Relaxed structures from a DFT study of Nb(CH3)2 adsorbed on Si-terminated NbSi2(10-12)

They can include metastable forms and reference structures, such as a clean host or a free molecule. Learned potentials proposed many of the starting structures, and made any amorphous part.

A slab (C2H6Nb28Si60), relaxed in rev-vdW-DF2 with the first 45 atoms held:
96
Lattice="14.3393 0 0 -4.658 10.7008 0 0 0 25" pbc="T T F"
Si 10.837 1.617 6
Si 6.56 2.243 6.037
Si -0.275 5.184 6
Si 9.787 5.81 6.037
Si 2.952 8.751 6
Si -1.325 9.377 6.037
Si 13.782 0.504 6.487
Si 2.67 4.071 6.487
Si 5.897 7.638 6.487
Nb 8.364 0.541 6.881
Si 4.105 1.081 6.863
Nb 11.592 4.108 6.881
Si 7.332 4.648 6.863
Nb 0.479 7.674 6.881
Si 10.559 8.215 6.863
Nb 0.284 2.986 7.313
Nb 3.511 6.553 7.313
Nb 6.738 10.12 7.313
Nb 1.702 0.082 7.744
Nb 4.929 3.648 7.744
Nb 8.156 7.215 7.744
Si 9.119 3.031 7.763
Si -1.993 6.598 7.763
Si 1.234 10.165 7.763
Si 12.238 1.901 8.138
Si 1.126 5.468 8.138
Si 4.353 9.035 8.138
Si 6.803 2.023 8.588
Si 2.526 2.649 8.626
Si 10.03 5.59 8.588
Si 5.753 6.216 8.626
Si -1.082 9.157 8.588
Si 8.981 9.783 8.626
Si 9.748 0.911 9.076
Si -1.364 4.478 9.076
Si 1.863 8.045 9.076
Nb 4.331 0.947 9.47
Si 0.071 1.487 9.451
Nb 7.558 4.514 9.47
Si 3.298 5.054 9.451
Nb 10.785 8.081 9.47
Si 6.525 8.621 9.451
Nb 10.589 3.393 9.901
Nb -0.523 6.96 9.901
Nb 2.704 10.526 9.901
Nb 12.003 0.483 10.327
Si 5.085 3.426 10.322
Nb 0.89 4.066 10.304
Si 8.306 6.988 10.303
Nb 4.103 7.629 10.306
Si -2.779 10.591 10.345
Si 8.226 2.303 10.698
Si 11.46 5.853 10.703
Si 0.338 9.422 10.75
Si 9.24 9.571 11.1
Si 12.85 3.036 11.184
Si 1.711 6.639 11.162
Si 4.956 10.168 11.155
Si 2.675 2.432 11.267
Si 5.95 6.021 11.266
Si -2.141 8.489 11.602
Si 5.756 1.309 11.665
Si 8.938 4.896 11.698
Nb 3.53 4.979 12.041
Nb 0.285 1.329 12.059
Nb 6.826 8.519 12.071
Si 10.399 1.907 12.151
Si -0.65 5.466 12.208
Si 2.579 9.015 12.218
Nb 6.608 3.785 12.382
Nb 9.809 7.325 12.377
Nb 3.4 0.239 12.459
Nb 11.188 4.391 12.817
Nb 7.986 0.885 12.851
Si 1.112 3.783 12.94
Si 4.434 7.414 12.943
Si 12.183 0.287 13.004
Nb 0.027 8.053 13.028
Si 4.296 2.716 13.081
Si 7.45 6.178 13.218
Si 9.431 9.635 13.475
Si 12.77 2.58 13.605
Si 8.927 3.295 13.611
Si 1.733 6.173 13.551
Si 5.063 9.858 13.574
Si 1.118 10.467 13.592
Si -2.345 6.612 13.677
Nb -2.42 9.097 14.077
H 2.169 1.575 14.747
C 2.675 0.601 14.8
H 1.902 0.021 15.407
H 0.224 7.87 15.394
C -0.632 8.583 15.422
H 3.554 0.701 15.456
H -0.258 9.501 15.899
H -1.34 8.068 16.11

A slab (C2H6Nb28Si60), relaxed in rev-vdW-DF2 with the first 45 atoms held:
96
Lattice="14.3393 0 0 -4.658 10.7008 0 0 0 25" pbc="T T F"
Si 10.837 1.617 6
Si 6.56 2.243 6.037
Si -0.275 5.184 6
Si 9.787 5.81 6.037
Si 2.952 8.751 6
Si -1.325 9.377 6.037
Si 13.782 0.504 6.487
Si 2.67 4.071 6.487
Si 5.897 7.638 6.487
Nb 8.364 0.541 6.881
Si 4.105 1.081 6.863
Nb 11.592 4.108 6.881
Si 7.332 4.648 6.863
Nb 0.479 7.674 6.881
Si 10.559 8.215 6.863
Nb 0.284 2.986 7.313
Nb 3.511 6.553 7.313
Nb 6.738 10.12 7.313
Nb 1.702 0.082 7.744
Nb 4.929 3.648 7.744
Nb 8.156 7.215 7.744
Si 9.119 3.031 7.763
Si -1.993 6.598 7.763
Si 1.234 10.165 7.763
Si 12.238 1.901 8.138
Si 1.126 5.468 8.138
Si 4.353 9.035 8.138
Si 6.803 2.023 8.588
Si 2.526 2.649 8.626
Si 10.03 5.59 8.588
Si 5.753 6.216 8.626
Si -1.082 9.157 8.588
Si 8.981 9.783 8.626
Si 9.748 0.911 9.076
Si -1.364 4.478 9.076
Si 1.863 8.045 9.076
Nb 4.331 0.947 9.47
Si 0.071 1.487 9.451
Nb 7.558 4.514 9.47
Si 3.298 5.054 9.451
Nb 10.785 8.081 9.47
Si 6.525 8.621 9.451
Nb 10.589 3.393 9.901
Nb -0.523 6.96 9.901
Nb 2.704 10.526 9.901
Nb 12.01 0.518 10.335
Si 5.083 3.424 10.323
Nb 0.892 4.042 10.296
Si 8.3 6.988 10.315
Nb 4.114 7.63 10.323
Si -2.789 10.562 10.307
Si 8.224 2.302 10.716
Si 11.424 5.87 10.736
Si 0.35 9.445 10.719
Si 2.739 2.424 11.223
Si 12.825 3.057 11.18
Si 1.73 6.652 11.21
Si 4.955 10.214 11.184
Si 5.948 6.002 11.264
Si 9.17 9.571 11.251
Si 5.701 1.328 11.719
Si 8.973 4.898 11.718
Si -2.15 8.475 11.662
Nb 0.334 1.377 12.005
Si -0.708 5.442 11.983
Nb 6.765 8.522 12.048
Nb 3.519 4.945 12.054
Si 2.564 9.043 12.216
Si 10.479 1.883 12.26
Nb 3.358 0.204 12.4
Nb 6.602 3.774 12.399
Nb 9.807 7.357 12.404
Nb 7.953 0.89 12.876
Si 1.082 3.866 12.944
Nb 0.068 8.007 12.87
Si 12.29 0.329 12.971
Nb 11.299 4.526 13.007
Si 4.368 7.385 12.957
Si 4.163 2.651 13.201
Si 7.437 6.205 13.208
Si -3.664 9.772 13.183
Si 8.907 3.268 13.56
Si 4.948 9.772 13.586
Si 1.026 10.42 13.611
Si -1.074 2.706 13.739
Si 1.728 6.17 13.665
Si -2.302 7.118 13.672
Nb -0.76 5.227 14.475
C 11.473 4.728 15.437
H 10.477 5.198 15.377
C -0.58 2.628 15.615
H 0.333 2.021 15.693
H 11.372 3.774 15.972
H -0.321 3.606 16.112
H -2.321 5.442 16.114
H 12.96 2.194 16.234

A slab (C2H6Nb28Si60), relaxed in rev-vdW-DF2 with the first 45 atoms held:
96
Lattice="14.3393 0 0 -4.658 10.7008 0 0 0 25" pbc="T T F"
Si 10.837 1.617 6
Si 6.56 2.243 6.037
Si -0.275 5.184 6
Si 9.787 5.81 6.037
Si 2.952 8.751 6
Si -1.325 9.377 6.037
Si 13.782 0.504 6.487
Si 2.67 4.071 6.487
Si 5.897 7.638 6.487
Nb 8.364 0.541 6.881
Si 4.105 1.081 6.863
Nb 11.592 4.108 6.881
Si 7.332 4.648 6.863
Nb 0.479 7.674 6.881
Si 10.559 8.215 6.863
Nb 0.284 2.986 7.313
Nb 3.511 6.553 7.313
Nb 6.738 10.12 7.313
Nb 1.702 0.082 7.744
Nb 4.929 3.648 7.744
Nb 8.156 7.215 7.744
Si 9.119 3.031 7.763
Si -1.993 6.598 7.763
Si 1.234 10.165 7.763
Si 12.238 1.901 8.138
Si 1.126 5.468 8.138
Si 4.353 9.035 8.138
Si 6.803 2.023 8.588
Si 2.526 2.649 8.626
Si 10.03 5.59 8.588
Si 5.753 6.216 8.626
Si -1.082 9.157 8.588
Si 8.981 9.783 8.626
Si 9.748 0.911 9.076
Si -1.364 4.478 9.076
Si 1.863 8.045 9.076
Nb 4.331 0.947 9.47
Si 0.071 1.487 9.451
Nb 7.558 4.514 9.47
Si 3.298 5.054 9.451
Nb 10.785 8.081 9.47
Si 6.525 8.621 9.451
Nb 10.589 3.393 9.901
Nb -0.523 6.96 9.901
Nb 2.704 10.526 9.901
Si 5.081 3.42 10.311
Nb 0.893 4.038 10.32
Si 8.291 6.982 10.312
Nb 4.111 7.63 10.316
Si -2.792 10.582 10.32
Nb 12.018 0.539 10.446
Si 8.187 2.307 10.699
Si 0.338 9.444 10.742
Si 11.431 5.859 10.756
Si 9.279 9.561 11.105
Si 2.747 2.43 11.238
Si 12.862 3.119 11.178
Si 5.955 5.99 11.229
Si 1.728 6.626 11.16
Si 4.968 10.22 11.211
Si 5.699 1.339 11.694
Si 8.969 4.896 11.729
Si -2.131 8.466 11.651
Nb 0.355 1.383 12.013
Nb 3.547 4.933 12.015
Si -0.698 5.428 12.032
Si 10.305 1.908 12.112
Nb 6.74 8.484 12.054
Si 2.564 9.048 12.224
Nb 3.35 0.209 12.417
Nb 6.584 3.771 12.394
Nb 9.748 7.388 12.417
Nb 7.937 0.893 12.879
Si 4.344 7.385 12.944
Nb 0.082 7.988 12.948
Si 1.142 3.873 13.033
Nb 11.263 4.444 12.978
Si 4.175 2.642 13.214
Si 7.399 6.177 13.208
Si 8.203 10.345 13.166
Si 12.421 1.983 13.266
Si -3.667 9.796 13.264
Si 8.871 3.288 13.596
Si 1.938 6.212 13.557
Si -2.415 6.966 13.568
Si 4.866 9.721 13.598
Si 1.007 10.487 13.592
Nb -0.525 5.641 14.537
H 0.255 8.573 15.21
H 11.096 4.13 15.285
C 12.186 4.379 15.379
C -0.073 7.569 15.586
H 12.66 3.488 15.829
H -2.177 5.208 16.14
H 0.762 7.264 16.247
H -0.974 7.79 16.184

A slab (C2H6Nb28Si60), relaxed in rev-vdW-DF2 with the first 45 atoms held:
96
Lattice="14.3393 0 0 -4.658 10.7008 0 0 0 25" pbc="T T F"
Si 10.837 1.617 6
Si 6.56 2.243 6.037
Si -0.275 5.184 6
Si 9.787 5.81 6.037
Si 2.952 8.751 6
Si -1.325 9.377 6.037
Si 13.782 0.504 6.487
Si 2.67 4.071 6.487
Si 5.897 7.638 6.487
Nb 8.364 0.541 6.881
Si 4.105 1.081 6.863
Nb 11.592 4.108 6.881
Si 7.332 4.648 6.863
Nb 0.479 7.674 6.881
Si 10.559 8.215 6.863
Nb 0.284 2.986 7.313
Nb 3.511 6.553 7.313
Nb 6.738 10.12 7.313
Nb 1.702 0.082 7.744
Nb 4.929 3.648 7.744
Nb 8.156 7.215 7.744
Si 9.119 3.031 7.763
Si -1.993 6.598 7.763
Si 1.234 10.165 7.763
Si 12.238 1.901 8.138
Si 1.126 5.468 8.138
Si 4.353 9.035 8.138
Si 6.803 2.023 8.588
Si 2.526 2.649 8.626
Si 10.03 5.59 8.588
Si 5.753 6.216 8.626
Si -1.082 9.157 8.588
Si 8.981 9.783 8.626
Si 9.748 0.911 9.076
Si -1.364 4.478 9.076
Si 1.863 8.045 9.076
Nb 4.331 0.947 9.47
Si 0.071 1.487 9.451
Nb 7.558 4.514 9.47
Si 3.298 5.054 9.451
Nb 10.785 8.081 9.47
Si 6.525 8.621 9.451
Nb 10.589 3.393 9.901
Nb -0.523 6.96 9.901
Nb 2.704 10.526 9.901
Nb 11.998 0.495 10.322
Si 5.087 3.429 10.322
Nb 0.893 4.071 10.324
Si 8.318 6.989 10.311
Nb 4.121 7.609 10.308
Si -2.812 10.555 10.312
Si 11.447 5.871 10.71
Si 0.325 9.425 10.711
Si 8.223 2.304 10.754
Si 12.835 3.063 11.174
Si 5.963 5.986 11.227
Si 1.729 6.633 11.176
Si 4.952 10.199 11.155
Si 2.724 2.446 11.254
Si 9.186 9.565 11.252
Si 5.738 1.334 11.701
Si 8.937 4.902 11.692
Si -2.176 8.46 11.709
Nb 3.549 4.969 12.049
Nb 6.773 8.502 12.008
Si 2.534 9.004 12.027
Nb 0.306 1.38 12.05
Si 10.451 1.919 12.233
Si -0.645 5.473 12.228
Nb 3.34 0.216 12.393
Nb 6.58 3.781 12.413
Nb 9.816 7.339 12.401
Si 12.252 0.296 12.945
Nb 11.186 4.463 12.873
Nb 0.107 8.024 12.893
Nb 7.964 0.833 12.982
Si 1.153 3.813 12.957
Si 4.378 7.464 12.973
Si 4.208 2.647 13.204
Si 7.401 6.221 13.192
Si -3.679 9.768 13.213
Si 5.158 9.775 13.542
Si 12.88 2.698 13.588
Si 8.91 3.354 13.593
Si 1.732 6.184 13.581
Si -2.204 6.867 13.601
Si 0.857 10.402 13.607
Nb 2.856 9.073 14.617
H 7.854 1.468 15.143
C 7.827 0.416 15.543
H 8.732 0.337 16.162
H 6.925 0.418 16.183
H 3.698 7.099 16.409
C 3.535 8.186 16.492
H 4.39 8.632 17.02
H 2.626 8.342 17.117

A slab (C2H6Nb28Si60), relaxed in rev-vdW-DF2 with the first 45 atoms held:
96
Lattice="14.3393 0 0 -4.658 10.7008 0 0 0 25" pbc="T T F"
Si 10.837 1.617 6
Si 6.56 2.243 6.037
Si -0.275 5.184 6
Si 9.787 5.81 6.037
Si 2.952 8.751 6
Si -1.325 9.377 6.037
Si 13.782 0.504 6.487
Si 2.67 4.071 6.487
Si 5.897 7.638 6.487
Nb 8.364 0.541 6.881
Si 4.105 1.081 6.863
Nb 11.592 4.108 6.881
Si 7.332 4.648 6.863
Nb 0.479 7.674 6.881
Si 10.559 8.215 6.863
Nb 0.284 2.986 7.313
Nb 3.511 6.553 7.313
Nb 6.738 10.12 7.313
Nb 1.702 0.082 7.744
Nb 4.929 3.648 7.744
Nb 8.156 7.215 7.744
Si 9.119 3.031 7.763
Si -1.993 6.598 7.763
Si 1.234 10.165 7.763
Si 12.238 1.901 8.138
Si 1.126 5.468 8.138
Si 4.353 9.035 8.138
Si 6.803 2.023 8.588
Si 2.526 2.649 8.626
Si 10.03 5.59 8.588
Si 5.753 6.216 8.626
Si -1.082 9.157 8.588
Si 8.981 9.783 8.626
Si 9.748 0.911 9.076
Si -1.364 4.478 9.076
Si 1.863 8.045 9.076
Nb 4.331 0.947 9.47
Si 0.071 1.487 9.451
Nb 7.558 4.514 9.47
Si 3.298 5.054 9.451
Nb 10.785 8.081 9.47
Si 6.525 8.621 9.451
Nb 10.589 3.393 9.901
Nb -0.523 6.96 9.901
Nb 2.704 10.526 9.901
Nb 12.003 0.497 10.319
Si 5.093 3.429 10.311
Nb 0.894 4.076 10.325
Si 8.312 6.987 10.317
Nb 4.123 7.612 10.315
Si -2.808 10.556 10.317
Si 8.231 2.304 10.723
Si 11.45 5.868 10.713
Si 0.321 9.421 10.737
Si 12.84 3.074 11.181
Si 5.969 5.987 11.231
Si 1.714 6.628 11.174
Si 4.952 10.187 11.163
Si 2.719 2.436 11.261
Si 9.174 9.562 11.254
Si 5.732 1.343 11.661
Si 8.927 4.888 11.714
Si -2.148 8.46 11.709
Nb 3.561 4.951 12.018
Nb 6.745 8.507 12.042
Si 2.517 9.012 12.016
Nb 0.301 1.379 12.052
Si 10.453 1.914 12.22
Si -0.635 5.46 12.254
Nb 3.35 0.215 12.414
Nb 6.581 3.771 12.409
Nb 9.823 7.336 12.394
Si 12.242 0.277 12.949
Nb 7.957 0.86 12.878
Nb 11.179 4.456 12.872
Si 1.161 3.851 12.957
Si 4.323 7.468 12.976
Nb 0.152 8.07 13.011
Si 4.223 2.636 13.197
Si 7.412 6.215 13.199
Si -3.678 9.765 13.208
Si 12.844 2.664 13.593
Si 8.905 3.294 13.614
Si 2.011 6.306 13.57
Si -2.225 6.848 13.57
Si 5.122 9.921 13.592
Si 0.943 10.593 13.625
Nb 2.609 8.795 14.6
H -0.469 8.232 15.17
C 0.593 8.339 15.533
H 0.754 7.456 16.168
H 0.55 9.256 16.151
H 4.652 8.134 16.482
C 3.561 8.272 16.511
H 3.112 7.421 17.046
H 3.357 9.191 17.105

A slab (C2H6Nb28Si60), relaxed in rev-vdW-DF2 with the first 45 atoms held:
96
Lattice="14.3393 0 0 -4.658 10.7008 0 0 0 25" pbc="T T F"
Si 10.837 1.617 6
Si 6.56 2.243 6.037
Si -0.275 5.184 6
Si 9.787 5.81 6.037
Si 2.952 8.751 6
Si -1.325 9.377 6.037
Si 13.782 0.504 6.487
Si 2.67 4.071 6.487
Si 5.897 7.638 6.487
Nb 8.364 0.541 6.881
Si 4.105 1.081 6.863
Nb 11.592 4.108 6.881
Si 7.332 4.648 6.863
Nb 0.479 7.674 6.881
Si 10.559 8.215 6.863
Nb 0.284 2.986 7.313
Nb 3.511 6.553 7.313
Nb 6.738 10.12 7.313
Nb 1.702 0.082 7.744
Nb 4.929 3.648 7.744
Nb 8.156 7.215 7.744
Si 9.119 3.031 7.763
Si -1.993 6.598 7.763
Si 1.234 10.165 7.763
Si 12.238 1.901 8.138
Si 1.126 5.468 8.138
Si 4.353 9.035 8.138
Si 6.803 2.023 8.588
Si 2.526 2.649 8.626
Si 10.03 5.59 8.588
Si 5.753 6.216 8.626
Si -1.082 9.157 8.588
Si 8.981 9.783 8.626
Si 9.748 0.911 9.076
Si -1.364 4.478 9.076
Si 1.863 8.045 9.076
Nb 4.331 0.947 9.47
Si 0.071 1.487 9.451
Nb 7.558 4.514 9.47
Si 3.298 5.054 9.451
Nb 10.785 8.081 9.47
Si 6.525 8.621 9.451
Nb 10.589 3.393 9.901
Nb -0.523 6.96 9.901
Nb 2.704 10.526 9.901
Nb 11.998 0.494 10.327
Si 5.093 3.424 10.321
Nb 0.894 4.076 10.323
Si 8.322 6.986 10.306
Nb 4.125 7.61 10.306
Si -2.815 10.555 10.31
Si 11.451 5.869 10.712
Si 0.32 9.428 10.713
Si 8.213 2.304 10.761
Si 12.835 3.062 11.167
Si 5.968 5.985 11.223
Si 1.721 6.62 11.183
Si 4.964 10.207 11.181
Si 2.717 2.452 11.261
Si 9.189 9.573 11.252
Si 5.741 1.324 11.711
Si 8.933 4.894 11.7
Si -2.182 8.462 11.712
Nb 3.552 4.967 12.05
Nb 6.788 8.502 12
Si 2.512 8.981 11.993
Nb 0.305 1.382 12.051
Si 10.444 1.911 12.236
Si -0.652 5.478 12.236
Nb 3.335 0.223 12.394
Nb 6.578 3.777 12.413
Nb 9.809 7.339 12.398
Nb 11.181 4.466 12.872
Si 4.384 7.566 12.931
Nb 0.095 8.027 12.895
Si 12.225 0.315 12.958
Nb 7.978 0.777 12.974
Si 1.156 3.888 12.951
Si 4.212 2.65 13.196
Si 7.394 6.209 13.195
Si -3.684 9.767 13.218
Si 12.936 2.759 13.582
Si 8.916 3.322 13.594
Si 1.926 6.37 13.614
Si -2.211 6.868 13.607
Si 0.813 10.405 13.629
Si 5.318 9.761 13.753
Nb 2.866 9.184 14.48
H 7.43 1.553 15.194
C 7.728 0.529 15.51
C 5.469 9.236 15.615
H 6.18 8.398 15.669
H 8.645 0.636 16.107
H 4.532 8.86 16.111
H 6.886 0.244 16.18
H 5.811 10.068 16.249
